Relaxed point defects in CdHSBr (Pmn21)

Each is one defect in a periodic cell, named by the atoms that it adds and removes. Nearby atoms may have rearranged, and its site needn't be the most stable one. Unless it was free, the lattice is the bulk crystal's, which may come from another functional.

One Br vacancy (Br11Cd12H12S12, charge +1), relaxed in r2SCAN+rVV10:
47
Lattice="4.021 -6.6945 6.1977 4.021 -6.6945 -6.1977 8.042 6.6945 0" pbc="T T T"
Br 10.075 -3.943 -4.724
Br 6.022 -3.912 -4.646
S 12.108 -0.553 -4.583
Cd 6.252 -1.385 -3.348
Cd 10.096 -1.524 -3.175
Cd 6.049 -8.192 -3.145
H 10.052 1.54 -2.491
H 9.971 -5.172 -2.429
H 6.05 -5.149 -2.411
Br 8.003 -2.728 -1.66
Br 8.042 -9.45 -1.593
Br 12.081 -2.747 -1.613
Br 8.085 3.945 -1.615
S 6.026 -6.111 -1.456
S 10.022 -6.118 -1.459
S 6.033 0.506 -1.5
S 10.066 0.59 -1.523
Cd 8.061 -11.873 -0.061
Cd 12.073 -5.108 -0.134
Cd 8.052 1.482 -0.07
Cd 4.003 -5.32 -0.005
Cd 8.033 -5.187 -0.007
Cd 4.038 1.501 -0.046
H 12.198 -8.158 0.531
H 11.927 -1.604 0.613
H 8.033 -8.277 0.738
H 4.013 -1.566 0.742
H 8.025 -1.535 0.684
H 8.091 5.189 0.651
Br 5.963 -3.901 1.408
Br 10.119 2.833 1.372
S 12.228 -7.2 1.492
Br 10.032 -3.965 1.508
Br 14.117 -3.893 1.556
S 4.025 -0.552 1.627
S 8.024 -0.573 1.637
S 11.898 -0.649 1.576
S 8.044 -7.347 1.725
Cd 5.868 -8.126 2.916
Cd 9.967 -1.57 3.129
Cd 6.019 -1.488 3.066
H 10.122 1.514 3.691
H 6.08 -5.21 3.759
H 10.021 -5.211 3.758
Br 7.989 -2.805 4.61
S 6.054 -6.175 4.708
S 10.078 0.599 4.687

One S vacancy (Br12Cd12H12S11, charge +2), loosely relaxed in r2SCAN+rVV10:
47
Lattice="4.021 -6.6945 6.1977 4.021 -6.6945 -6.1977 8.042 6.6945 0" pbc="T T T"
Br 5.946 -3.849 -4.736
Br 10.025 -3.957 -4.644
S 11.969 -0.595 -4.59
Cd 5.934 -8.096 -3.239
Cd 10.013 -1.474 -3.171
Cd 6.16 -1.57 -3.007
H 6.06 -5.179 -2.375
H 9.971 -5.195 -2.384
H 10.125 1.589 -2.445
Br 4.054 -2.679 -1.732
Br 8.068 -9.557 -1.635
Br 12.071 -2.7 -1.606
Br 8.15 -2.646 -1.512
S 5.976 0.567 -1.471
S 10.077 0.627 -1.493
Br 7.887 3.901 -1.477
S 10.015 -6.154 -1.421
S 6.055 -6.137 -1.413
H 8.158 -8.915 -0.322
Cd 8.04 -4.964 -0.158
Cd 12.049 -5.109 -0.061
Cd 8.028 1.525 -0.089
Cd 8.032 -12.063 -0.046
Cd 4.017 -5.224 0.001
Cd 4.014 1.593 -0.016
H 8.158 -1.436 0.618
H 11.984 -8.192 0.664
H 12.158 -1.562 0.715
H 3.999 -1.494 0.691
H 7.966 5.116 0.673
Br 14.135 -3.834 1.437
Br 9.999 -3.998 1.544
Br 6.037 -3.938 1.516
Br 10.137 2.813 1.521
S 11.969 -7.243 1.633
S 8.187 -0.476 1.574
S 4.023 -0.552 1.663
S 12.16 -0.611 1.682
Cd 6.182 -1.337 2.89
Cd 10.062 -1.514 3.058
Cd 5.863 -8.364 3.281
H 6.055 -5.24 3.738
H 10.011 -5.194 3.744
H 10.01 1.528 3.759
Br 7.972 -2.716 4.56
S 6.073 -6.148 4.743
S 10.008 0.578 4.726

One Cd vacancy (Br12Cd11H12S12, charge -2), relaxed in r2SCAN+rVV10:
47
Lattice="4.021 -6.6945 6.1977 4.021 -6.6945 -6.1977 8.042 6.6945 0" pbc="T T T"
Br 10.012 -3.982 -4.713
Br 6.046 -3.933 -4.682
S 12.133 -0.494 -4.547
Cd 10.182 -1.526 -3.26
Cd 6.038 -8.206 -3.192
Cd 6.075 -1.603 -3.237
H 6.055 -5.16 -2.486
H 10.027 1.497 -2.506
H 10.125 -5.159 -2.432
Br 8.003 -9.448 -1.673
Br 4.053 -2.763 -1.582
Br 8.123 -2.725 -1.578
Br 7.972 3.922 -1.566
S 6.071 -6.09 -1.495
S 10.121 -6.1 -1.458
Br 12.078 -2.768 -1.55
S 5.984 0.522 -1.536
S 10.026 0.562 -1.517
Cd 3.821 1.459 -0.2
Cd 4.011 -5.197 -0.113
Cd 8.099 -5.161 -0.066
Cd 7.99 1.506 -0.108
Cd 12.256 -5.173 -0.05
H 8.065 -8.228 0.579
H 12.089 -8.182 0.638
H 4.045 -1.51 0.621
H 12.005 -1.513 0.64
H 7.999 -1.523 0.657
H 8.111 5.252 0.688
Br 6.044 -3.921 1.466
Br 10.063 -3.899 1.533
Br 10.031 2.734 1.454
S 8.074 -7.287 1.557
S 12.107 -7.253 1.623
Br 14.096 -3.867 1.596
S 7.979 -0.556 1.604
S 4.034 -0.528 1.553
S 12.018 -0.545 1.586
Cd 6.024 -8.195 3.025
Cd 5.945 -1.507 3.083
Cd 9.999 -1.384 3.11
H 5.949 -5.284 3.674
H 10.035 -5.237 3.681
H 10.105 1.495 3.793
Br 8.003 -2.768 4.594
S 5.868 -6.199 4.664
S 10.189 0.561 4.765

One Cd vacancy (Br12Cd11H12S12, charge -1, atomic moments summing to 0.7 μB), relaxed in r2SCAN+rVV10:
47
Lattice="4.021 -6.6945 6.1977 4.021 -6.6945 -6.1977 8.042 6.6945 0" pbc="T T T"
Br 10.016 -3.979 -4.701
Br 5.979 -3.872 -4.701
S 12.127 -0.552 -4.548
Cd 6.046 -8.201 -3.197
Cd 6.05 -1.544 -3.224
Cd 10.166 -1.534 -3.226
H 6.041 -5.135 -2.498
H 10.005 1.472 -2.485
H 10.238 -5.154 -2.412
Br 8.025 -9.362 -1.669
Br 12.135 -2.868 -1.587
Br 3.978 -2.706 -1.592
Br 8.098 -2.714 -1.594
Br 7.99 3.842 -1.606
S 6.065 -6.063 -1.508
S 5.848 0.544 -1.502
S 10.008 0.533 -1.504
S 10.246 -6.103 -1.446
Cd 8.112 -5.172 -0.118
Cd 4.006 -5.147 -0.119
Cd 7.949 1.454 -0.111
Cd 3.766 1.574 -0.084
Cd 12.298 -5.119 0.035
H 12.029 -1.539 0.526
H 8.005 -8.191 0.642
H 12.084 -8.174 0.62
H 4.019 -1.465 0.591
H 8.039 -1.55 0.715
H 8.109 5.155 0.727
Br 6.03 -3.915 1.489
Br 10.057 -3.918 1.514
Br 14.171 -3.919 1.543
S 12.042 -0.597 1.499
S 4.004 -0.494 1.535
Br 10.031 2.693 1.487
S 8.028 -7.225 1.594
S 12.119 -7.239 1.599
S 8.018 -0.568 1.648
Cd 5.974 -8.243 2.973
Cd 10.083 -1.463 3.043
Cd 5.953 -1.494 3.054
H 5.598 -5.26 3.695
H 9.947 -5.206 3.727
H 10.507 1.484 3.792
Br 8.022 -2.763 4.59
S 5.562 -6.192 4.682
S 10.552 0.528 4.752

One interstitial Br atom (Br13Cd12H12S12, charge +1), relaxed in r2SCAN+rVV10:
49
Lattice="4.021 -6.6945 6.1977 4.021 -6.6945 -6.1977 8.042 6.6945 0" pbc="T T T"
Br 6.081 -4.018 -4.604
S 12.151 -0.626 -4.62
Br 10.171 -3.94 -4.537
Cd 6.095 -8.303 -3.177
Cd 10.142 -1.48 -3.158
Cd 6.161 -1.553 -3.06
H 10.098 -5.231 -2.53
H 6.039 -5.324 -2.414
H 10.052 1.489 -2.321
Br 4.231 -3.161 -1.783
Br 8.092 -9.528 -1.568
S 10.029 -6.169 -1.551
Br 2.661 -0.894 -1.577
Br 12.132 -2.778 -1.537
Br 8.14 -2.739 -1.531
Br 7.923 3.767 -1.541
S 6.089 -6.272 -1.446
S 5.963 0.51 -1.39
S 10.05 0.483 -1.422
Cd 4.049 -5.289 -0.053
Cd 11.965 -5.261 -0.13
Cd 8.077 -5.135 -0.15
Cd 8.043 1.449 -0.031
Cd 7.842 -11.885 0.115
Cd 4.181 1.677 0.162
H 8.58 -8.164 0.389
H 11.712 -1.499 0.578
H 8.052 5.143 0.582
H 12.088 -8.23 0.716
H 4.134 -1.555 0.682
H 8.147 -1.549 0.689
S 8.352 -7.315 1.425
Br 6.075 -4.029 1.515
Br 10.05 -4.003 1.522
Br 10.117 2.736 1.485
S 4.083 -0.598 1.633
S 11.922 -0.623 1.598
S 12.118 -7.259 1.661
Br 13.934 -4.126 1.661
S 8.128 -0.614 1.671
Cd 6.133 -8.259 1.969
Cd 6.09 -1.544 3.011
Cd 10.039 -1.656 3.209
H 5.926 -5.108 3.439
H 10.046 -5.239 3.84
H 10.07 1.473 3.755
Br 8.005 -2.717 4.721
S 10.029 0.539 4.737
S 5.927 -5.492 4.768

One interstitial Br atom (Br13Cd12H12S12, charge -1), relaxed in r2SCAN+rVV10:
49
Lattice="4.021 -6.6945 6.1977 4.021 -6.6945 -6.1977 8.042 6.6945 0" pbc="T T T"
Br 5.931 -3.916 -4.654
Br 10.02 -3.948 -4.682
S 12.103 -0.522 -4.502
Cd 10.067 -1.527 -3.243
Cd 6.091 -8.239 -3.111
Cd 5.99 -1.445 -3.101
H 9.64 2.353 -2.654
H 5.977 -5.281 -2.36
H 10.005 -5.136 -2.334
Br 12.429 -3.417 -2.247
S 9.74 1.141 -2.085
Br 7.742 -3.056 -1.739
Br 8.143 -9.414 -1.577
Br 4.016 -2.715 -1.579
S 5.955 -6.229 -1.393
S 9.986 -6.097 -1.383
S 6.012 0.545 -1.369
Br 7.99 4.095 -1.394
Br 10.406 -1.434 -0.626
Cd 3.686 -5.602 -0.437
Cd 8.128 1.539 -0.103
Cd 8.009 -11.846 0.012
Cd 12.087 -5.24 -0.045
Cd 4.011 1.604 0.014
Cd 7.978 -5.085 0.081
H 11.939 -8.226 0.644
H 8.017 -8.144 0.692
H 4.03 -1.492 0.684
H 8.093 5.266 0.682
H 8.022 -1.447 0.762
H 12.382 -1.537 1.048
Br 14.01 -3.624 1.157
Br 10.325 2.579 1.301
S 12.042 -7.306 1.636
Br 6.047 -3.881 1.595
S 8.05 -7.191 1.654
Br 10.121 -4.016 1.706
S 4.011 -0.545 1.654
S 8.043 -0.475 1.699
S 12.255 -0.471 1.859
Cd 10.124 -1.5 2.979
Cd 6.06 -1.491 3.066
Cd 6.125 -8.103 3.277
H 6.059 -5.095 3.794
H 10.067 -5.206 3.855
H 10.028 1.424 3.93
Br 8.084 -2.708 4.657
S 6.057 -5.998 4.809
S 10.121 0.412 4.823

One interstitial Br atom (Br13Cd12H12S12, charge +2, atomic moments summing to 0.8 μB), relaxed in r2SCAN+rVV10:
49
Lattice="4.021 -6.6945 6.1977 4.021 -6.6945 -6.1977 8.042 6.6945 0" pbc="T T T"
Br 6.06 -4.027 -4.587
S 12.155 -0.625 -4.585
Br 10.225 -3.919 -4.534
Cd 6.085 -8.342 -3.163
Cd 6.194 -1.52 -3.054
Cd 10.145 -1.469 -3.11
H 10.126 -5.241 -2.536
H 6.074 -5.335 -2.442
H 10.012 1.505 -2.333
Br 4.223 -3.022 -1.68
Br 8.125 -9.563 -1.554
S 10.051 -6.178 -1.556
Br 2.351 -0.863 -1.571
Br 7.946 3.743 -1.564
Br 12.156 -2.796 -1.524
Br 8.143 -2.739 -1.54
S 6.094 -6.261 -1.45
S 5.922 0.527 -1.372
S 10.05 0.516 -1.416
Cd 8.106 -5.132 -0.157
Cd 12.002 -5.289 -0.145
Cd 4.05 -5.234 -0.077
Cd 8.037 1.418 -0.013
Cd 7.833 -11.88 0.19
Cd 4.21 1.656 0.289
H 8.643 -8.162 0.437
H 11.677 -1.472 0.517
H 4.133 -1.551 0.644
H 8.026 5.133 0.635
H 12.127 -8.274 0.723
H 8.139 -1.581 0.692
S 8.375 -7.297 1.449
Br 6.089 -4.039 1.509
Br 10.089 -4.012 1.513
S 11.901 -0.606 1.546
Br 10.108 2.709 1.513
S 12.144 -7.279 1.641
S 4.062 -0.636 1.638
Br 13.935 -4.109 1.688
S 8.125 -0.637 1.667
Cd 6.131 -8.219 1.806
Cd 6.091 -1.533 3.011
Cd 10.04 -1.675 3.17
H 5.898 -5.077 3.333
H 10.124 1.431 3.766
H 9.964 -5.206 3.872
S 5.909 -5.411 4.699
Br 8.018 -2.823 4.668
S 10.091 0.497 4.75

One interstitial S atom (Br12Cd12H12S13, charge -2), loosely relaxed in r2SCAN+rVV10:
49
Lattice="4.021 -6.6945 6.1977 4.021 -6.6945 -6.1977 8.042 6.6945 0" pbc="T T T"
Br 10.01 -3.981 -4.654
S 11.997 -0.56 -4.69
Br 6.125 -3.915 -4.619
S 8.005 -0.579 -4.463
Cd 5.99 -8.082 -3.263
Cd 10.067 -1.637 -3.2
Cd 6.03 -1.475 -2.849
H 9.986 1.415 -2.518
H 6.091 -5.059 -2.415
H 10.059 -5.116 -2.346
Br 12.21 -2.714 -1.752
Br 3.841 -2.784 -1.652
Br 7.948 -9.329 -1.609
S 6.023 0.705 -1.58
Br 8.059 3.982 -1.647
S 5.937 -6.051 -1.499
Br 8.069 -2.849 -1.513
S 10.009 0.467 -1.549
S 10.152 -6.098 -1.416
Cd 4.005 1.408 -0.231
Cd 8.179 -11.845 -0.121
Cd 8.01 -5.656 -0.097
Cd 3.835 -5.141 -0.114
Cd 7.925 1.332 -0.121
Cd 12.278 -5.325 0.036
H 8.064 5.169 0.561
H 7.979 -1.653 0.726
H 12.14 -1.383 0.721
H 11.966 -8.227 0.772
H 4.117 -1.417 0.863
H 8.018 -8.846 1.042
Br 10.695 -3.484 1.147
Br 5.448 -3.477 1.275
Br 9.8 2.718 1.398
Br 14.255 -4.028 1.493
S 8.076 -7.632 1.611
S 8.039 -0.662 1.65
S 12.142 -0.374 1.618
S 3.995 -0.373 1.713
S 8.097 -4.456 2.16
H 9.106 -5.077 2.864
H 7.081 -5.021 2.918
Cd 10.111 -1.508 3.026
Cd 6.011 -7.916 3.233
Cd 6.012 -1.5 3.151
H 10.009 1.582 3.701
S 6.018 -5.801 4.559
S 10.115 0.605 4.63
Br 8.078 -2.523 4.817

One interstitial S atom (Br12Cd12H12S13, charge -1, atomic moments summing to 0.7 μB), loosely relaxed in r2SCAN+rVV10:
49
Lattice="4.021 -6.6945 6.1977 4.021 -6.6945 -6.1977 8.042 6.6945 0" pbc="T T T"
Br 6.173 -3.966 -4.727
S 12.039 -0.5 -4.666
Br 10.032 -3.911 -4.61
Cd 6.007 -8.208 -3.296
Cd 10.076 -1.546 -3.192
Cd 6.126 -1.245 -2.727
H 9.952 1.468 -2.519
H 6.196 -5.102 -2.423
H 10.034 -5.092 -2.416
Br 12.163 -2.7 -1.689
S 5.994 0.976 -1.644
Br 8.089 4.076 -1.589
Br 7.979 -9.293 -1.49
S 5.996 -6.115 -1.548
S 10.181 -6.107 -1.528
Br 8.031 -2.784 -1.547
Br 4.003 -2.749 -1.517
S 9.98 0.527 -1.543
Cd 3.908 -5.167 -0.213
Cd 8.213 -11.79 -0.104
Cd 8.08 -5.817 -0.146
Cd 12.278 -5.341 -0.09
Cd 7.906 1.409 -0.112
Cd 4.085 1.516 -0.122
H 8.08 -1.572 0.626
H 12.067 -1.439 0.625
H 8.032 5.246 0.561
H 4.066 -1.463 0.658
H 11.943 -8.258 0.789
H 8.325 -8.815 1.098
Br 10.788 -3.635 1.355
Br 9.823 2.735 1.408
S 12.133 -0.446 1.54
Br 14.253 -4 1.55
S 8.062 -0.615 1.589
S 4.012 -0.505 1.615
S 8.193 -7.626 1.709
S 12.052 -7.242 1.675
Br 5.31 -3.851 1.739
S 8.167 -4.246 1.801
H 8.778 -5.003 2.767
Cd 6.009 -8.223 3.005
Cd 6.028 -1.509 3.031
Cd 10.116 -1.443 3.029
H 6.015 -5.166 3.655
H 10.09 1.631 3.659
S 6.094 -6.112 4.625
S 10.211 0.675 4.614
Br 8.061 -2.525 4.7

One interstitial H atom (Br12Cd12H13S12, charge +1), loosely relaxed in r2SCAN+rVV10:
49
Lattice="4.021 -6.6945 6.1977 4.021 -6.6945 -6.1977 8.042 6.6945 0" pbc="T T T"
Br 6.024 -3.877 -4.656
Br 10.021 -3.849 -4.704
S 11.968 -0.527 -4.594
Cd 6.058 -8.123 -3.269
Cd 10.153 -1.579 -3.035
Cd 5.841 -1.752 -2.771
H 9.902 -5.142 -2.517
H 10.045 1.485 -2.478
H 6.057 -5.131 -2.4
Br 8.041 -9.396 -1.604
Br 8.075 -2.754 -1.596
Br 12.203 -2.607 -1.554
Br 8.003 3.941 -1.586
S 6.036 -6.125 -1.48
S 10.023 -6.07 -1.536
Br 3.803 -2.808 -1.462
S 6.043 0.548 -1.472
S 10.002 0.551 -1.496
Cd 12.071 -5.015 -0.262
Cd 8.03 -11.794 -0.059
Cd 4.002 1.554 -0.084
Cd 4.006 -5.254 -0.031
Cd 8.029 -5.233 0.002
Cd 8.036 1.556 -0.038
H 12.032 -8.134 0.365
H 4.02 -1.462 0.626
H 7.956 5.218 0.634
H 8.033 -1.484 0.667
H 12.082 -1.52 0.701
H 8.133 -8.27 0.756
H 10.608 -7.151 1.345
S 11.974 -7.203 1.374
Br 6.043 -3.92 1.47
Br 10.063 -3.931 1.484
Br 14.052 -3.919 1.518
Br 10.026 2.779 1.536
S 4.05 -0.506 1.587
S 8.039 -0.533 1.629
S 8.157 -7.304 1.707
S 12.059 -0.56 1.655
Cd 6.028 -1.506 3.021
Cd 10.03 -1.525 3.041
Cd 5.987 -8.174 3.052
H 10.063 -5.275 3.686
H 10.108 1.514 3.675
H 6.006 -5.152 3.762
Br 8.025 -2.746 4.609
S 6.012 -6.099 4.731
S 10.071 0.604 4.681

One interstitial H atom (Br12Cd12H13S12, charge -1), loosely relaxed in r2SCAN+rVV10:
49
Lattice="4.021 -6.6945 6.1977 4.021 -6.6945 -6.1977 8.042 6.6945 0" pbc="T T T"
Br 10.05 -3.847 -4.751
Br 6.047 -3.938 -4.701
S 12.048 -0.508 -4.589
Cd 6.014 -8.254 -3.268
Cd 10.021 -1.514 -3.245
Cd 6.027 -1.12 -3.039
H 9.998 -5.18 -2.687
H 5.94 -5.195 -2.526
H 10.101 1.501 -2.477
S 10.025 -6.171 -1.76
Br 4.155 -2.777 -1.675
Br 12.099 -2.767 -1.693
Br 7.955 -2.699 -1.747
Br 7.97 -9.457 -1.642
S 5.997 -6.158 -1.571
S 10.079 0.534 -1.529
S 6.001 0.881 -1.516
Br 8.505 4.063 -1.31
Cd 8.051 -5.253 -0.294
Cd 12.002 -5.246 -0.259
Cd 8.092 -11.817 -0.052
Cd 4.018 -5.269 -0.061
Cd 3.974 1.546 -0.145
Cd 8.034 1.513 -0.148
H 3.946 -1.521 0.475
H 8.139 -1.523 0.534
H 8.08 5.271 0.599
H 8.184 -8.278 0.662
H 11.886 -8.176 0.677
H 12.033 -1.623 0.66
Br 9.983 -3.904 1.025
Br 6.05 -4.004 1.414
S 8.067 -7.239 1.518
Br 14.027 -3.953 1.461
S 3.956 -0.612 1.484
S 8.064 -0.603 1.527
S 12.037 -7.16 1.563
S 12.057 -0.67 1.62
Br 10.106 2.609 1.567
Cd 5.97 -1.581 2.826
Cd 6.13 -8.243 2.984
Cd 9.982 -1.516 3.054
H 10.268 -3.327 3.591
H 6.03 -5.132 3.682
H 10.122 1.424 3.715
H 10.139 -4.132 3.897
S 6.001 -6.11 4.615
Br 7.715 -2.605 4.696
S 10.094 0.51 4.718

Br in place of one S atom (Br13Cd12H12S11, charge +1), loosely relaxed in r2SCAN+rVV10:
48
Lattice="4.021 -6.6945 6.1977 4.021 -6.6945 -6.1977 8.042 6.6945 0" pbc="T T T"
Br 6.038 -3.954 -4.683
Br 10.034 -3.932 -4.687
S 12.033 -0.577 -4.596
Cd 5.978 -8.149 -3.176
Cd 10.049 -1.467 -3.171
Cd 6.085 -1.559 -3.103
H 10.093 -5.152 -2.477
H 5.941 -5.16 -2.446
H 10.129 1.552 -2.408
Br 4.045 -2.747 -1.631
Br 12.073 -2.729 -1.591
Br 8.087 -2.648 -1.563
S 6.026 -6.094 -1.468
S 10.05 -6.089 -1.497
S 5.997 0.554 -1.502
S 10.079 0.589 -1.457
Br 7.949 3.914 -1.516
Br 8.056 -9.38 -1.442
Cd 8.044 -4.993 -0.187
H 8.038 -8.464 -0.075
Cd 8.033 1.52 -0.082
Cd 8.045 -11.942 -0.041
Cd 4.023 -5.236 0.032
Cd 12.052 -5.156 -0.045
Cd 4.027 1.509 -0.039
H 8.117 -1.466 0.636
H 12.031 -8.208 0.654
H 4.012 -1.553 0.713
H 12.102 -1.564 0.717
H 8.005 5.145 0.657
Br 8.006 -7.408 1.332
Br 10.019 -3.951 1.515
Br 14.063 -3.953 1.529
Br 6.035 -3.922 1.523
Br 10.101 2.795 1.537
S 12.019 -7.258 1.62
S 8.118 -0.508 1.594
S 4.027 -0.585 1.659
S 12.109 -0.617 1.686
Cd 6.127 -1.415 2.972
Cd 10.037 -1.508 3.071
Cd 5.94 -8.343 3.202
H 6.065 -5.228 3.722
H 10 -5.188 3.732
H 10.034 1.532 3.753
Br 8 -2.745 4.589
S 6.05 -6.152 4.714
S 10.042 0.588 4.726

Br in place of one Cd atom (Br13Cd11H12S12, charge +1), loosely relaxed in r2SCAN+rVV10:
48
Lattice="4.021 -6.6945 6.1977 4.021 -6.6945 -6.1977 8.042 6.6945 0" pbc="T T T"
Br 5.929 -3.912 -4.844
Br 10.124 -3.96 -4.612
S 8.082 -0.597 -4.5
S 11.952 -0.754 -4.305
Cd 6.031 -8.154 -3.18
Cd 5.969 -1.407 -3.198
Cd 10.056 -1.63 -2.887
H 5.859 -5.064 -2.418
H 10.113 1.392 -2.388
H 10.232 -5.026 -2.338
Br 8.089 -9.044 -1.711
Br 7.936 -2.775 -1.594
Br 3.969 -2.698 -1.645
Br 8.106 3.952 -1.572
S 10.158 -6.087 -1.504
S 5.918 -6.041 -1.487
S 5.963 0.612 -1.476
Br 12.164 -2.906 -1.374
S 10.053 0.536 -1.341
Br 8.16 -12.024 -0.454
Cd 8.011 -5.258 -0.216
Cd 8.027 1.524 -0.06
Cd 4.11 1.781 -0.017
Cd 12.014 -5.202 0.122
Cd 4.009 -5.139 0.06
H 3.907 -1.334 0.423
H 8.036 -8.175 0.625
H 12.043 -1.516 0.553
H 12.095 -8.219 0.71
H 8.084 -1.506 0.663
H 7.913 4.937 0.993
S 3.872 -0.399 1.403
Br 14.237 -4.207 1.491
Br 9.92 -4.061 1.548
Br 6.03 -3.865 1.521
S 7.959 -7.224 1.593
S 12.072 -0.664 1.619
S 8.105 -0.558 1.634
Br 10.069 2.704 1.615
Cd 6.018 -8.533 2.807
Cd 5.913 -1.276 2.793
Cd 10.088 -1.744 2.95
H 5.779 -5.009 3.527
H 10.061 -5.143 3.749
H 10.246 1.521 3.711
S 5.874 -5.997 4.49
Br 8.049 -2.628 4.627
S 10.272 0.541 4.676

Br in place of one Cd atom (Br13Cd11H12S12, charge +3), relaxed in r2SCAN+rVV10:
48
Lattice="4.021 -6.6945 6.1977 4.021 -6.6945 -6.1977 8.042 6.6945 0" pbc="T T T"
Br 5.944 -3.977 -4.726
Br 10.14 -3.84 -4.663
S 11.98 -0.562 -4.684
Cd 6.054 -8.204 -3.2
Cd 5.982 -1.383 -3.082
Cd 9.894 -1.551 -3.015
H 10.057 -5.205 -2.484
H 6.007 -5.201 -2.417
H 10.087 1.504 -2.436
Br 12.068 -2.742 -1.713
Br 8.122 -9.405 -1.6
Br 7.887 -2.818 -1.622
Br 3.961 -2.721 -1.591
Br 8.068 3.938 -1.599
S 5.979 -6.176 -1.479
S 10.085 -6.168 -1.526
S 10.077 0.564 -1.466
S 5.97 0.641 -1.418
Br 8.086 -11.897 -0.178
Cd 8.005 -5.259 -0.109
Cd 12 -5.226 -0.063
Cd 8.077 1.526 -0.071
Cd 4.031 -5.148 -0.015
Cd 4.12 1.688 0.08
H 7.969 5.232 0.48
H 8.116 -1.492 0.642
H 12.097 -1.51 0.587
H 4.017 -1.419 0.61
H 8.038 -8.238 0.746
H 12.034 -8.232 0.686
Br 10.025 -4.012 1.431
Br 14.096 -4.004 1.367
S 12.045 -7.258 1.629
Br 6.052 -3.998 1.585
S 12.085 -0.621 1.611
S 4.027 -0.524 1.632
S 8.122 -0.543 1.614
Br 10.085 2.756 1.553
S 8.009 -7.243 1.664
Cd 10.091 -1.724 2.901
Cd 6.115 -1.517 2.922
Cd 6.018 -8.359 2.957
H 10.314 1.549 3.746
H 5.835 -5.143 3.776
H 9.997 -5.103 3.815
Br 8.087 -2.701 4.617
S 10.226 0.57 4.703
S 5.936 -6.103 4.757

Br in place of one Cd atom (Br13Cd11H12S12, charge -1), loosely relaxed in r2SCAN+rVV10:
48
Lattice="4.021 -6.6945 6.1977 4.021 -6.6945 -6.1977 8.042 6.6945 0" pbc="T T T"
Br 5.986 -3.905 -4.644
Br 10.135 -3.919 -4.612
S 12.085 -0.568 -4.449
Cd 6.035 -1.548 -3.152
Cd 6.03 -8.149 -3.138
Cd 10.127 -1.494 -3.101
H 5.949 -5.099 -2.422
H 10.082 1.481 -2.424
H 10.118 -5.072 -2.327
Br 7.992 -9.236 -1.61
Br 8.017 3.906 -1.586
S 5.972 -6.052 -1.454
Br 4.012 -2.756 -1.539
Br 8.09 -2.729 -1.535
S 10.08 -6.054 -1.399
Br 12.069 -2.784 -1.444
S 5.988 0.553 -1.429
S 10.061 0.564 -1.419
Cd 7.99 -5.192 -0.07
Cd 8.028 1.504 -0.087
Cd 4.002 -5.154 0.029
Cd 4.017 1.715 0.126
Cd 12.037 -5.061 0.177
H 8.169 -8.187 0.548
H 7.916 -1.513 0.64
H 12.006 -1.483 0.598
H 4.028 -1.381 0.584
H 12.054 -8.14 0.699
H 8.062 5.121 0.849
Br 14.189 -4.071 1.543
Br 6.02 -3.882 1.537
Br 10.033 2.753 1.536
S 8.066 -7.295 1.567
Br 9.93 -3.953 1.63
S 7.983 -0.575 1.616
S 12.051 -0.603 1.631
S 4.002 -0.464 1.581
S 12.084 -7.231 1.703
Cd 6.047 -8.413 2.873
Cd 10.014 -1.534 3.024
Cd 5.95 -1.407 3.083
H 6.592 -5.232 3.496
H 9.604 1.478 3.624
H 10.03 -5.207 3.79
S 6.511 -6.163 4.481
S 9.704 0.566 4.622
Br 4.148 -5.996 4.731
Br 8 -2.701 4.673

Br in place of one Cd atom (Br13Cd11H12S12, charge -3), loosely relaxed in r2SCAN+rVV10:
48
Lattice="4.021 -6.6945 6.1977 4.021 -6.6945 -6.1977 8.042 6.6945 0" pbc="T T T"
Br 10.318 -4.086 -4.493
S 12.007 -0.577 -4.428
Br 6.951 -3.939 -4.292
Cd 6.071 -8.143 -3.39
Cd 6.079 -1.518 -3.252
Cd 10.129 -1.672 -3.095
H 6.206 -5.187 -2.468
H 10.008 1.412 -2.478
H 10.135 -4.969 -2.263
Br 8.153 -9.302 -2.182
Br 4.061 -2.802 -1.682
S 5.998 0.587 -1.564
S 6.07 -6.182 -1.548
S 10.068 0.512 -1.456
S 10.135 -6.006 -1.391
Br 12.258 -2.777 -1.424
Br 8.183 -2.645 -1.388
Br 7.762 4.074 -1.289
Cd 3.73 1.515 -0.479
Cd 4.075 -5.162 -0.157
Cd 8.038 1.561 -0.181
Cd 12.356 -5.209 -0.065
Cd 8.012 -5.445 0.062
H 4.125 -1.459 0.463
Br 8.009 -10.934 0.558
H 7.984 -1.51 0.61
H 11.99 -1.46 0.583
H 12.117 -8.175 0.69
H 8.104 -9.426 0.775
H 7.924 5.224 0.753
S 4.003 -0.396 1.295
S 8.189 -7.648 1.351
Br 6.085 -3.988 1.396
Br 10.092 2.76 1.381
S 11.956 -0.509 1.548
S 12.193 -7.215 1.639
Br 9.829 -3.953 1.594
S 8.052 -0.537 1.559
Br 13.226 -3.841 2.136
Cd 6.15 -8.021 2.747
Cd 5.96 -1.082 2.889
Cd 10.01 -1.565 3.055
H 10.092 -5.217 3.609
H 9.938 1.426 3.622
H 5.522 -5.301 3.758
S 5.785 -6.314 4.609
Br 7.87 -2.669 4.635
S 10.108 0.511 4.598
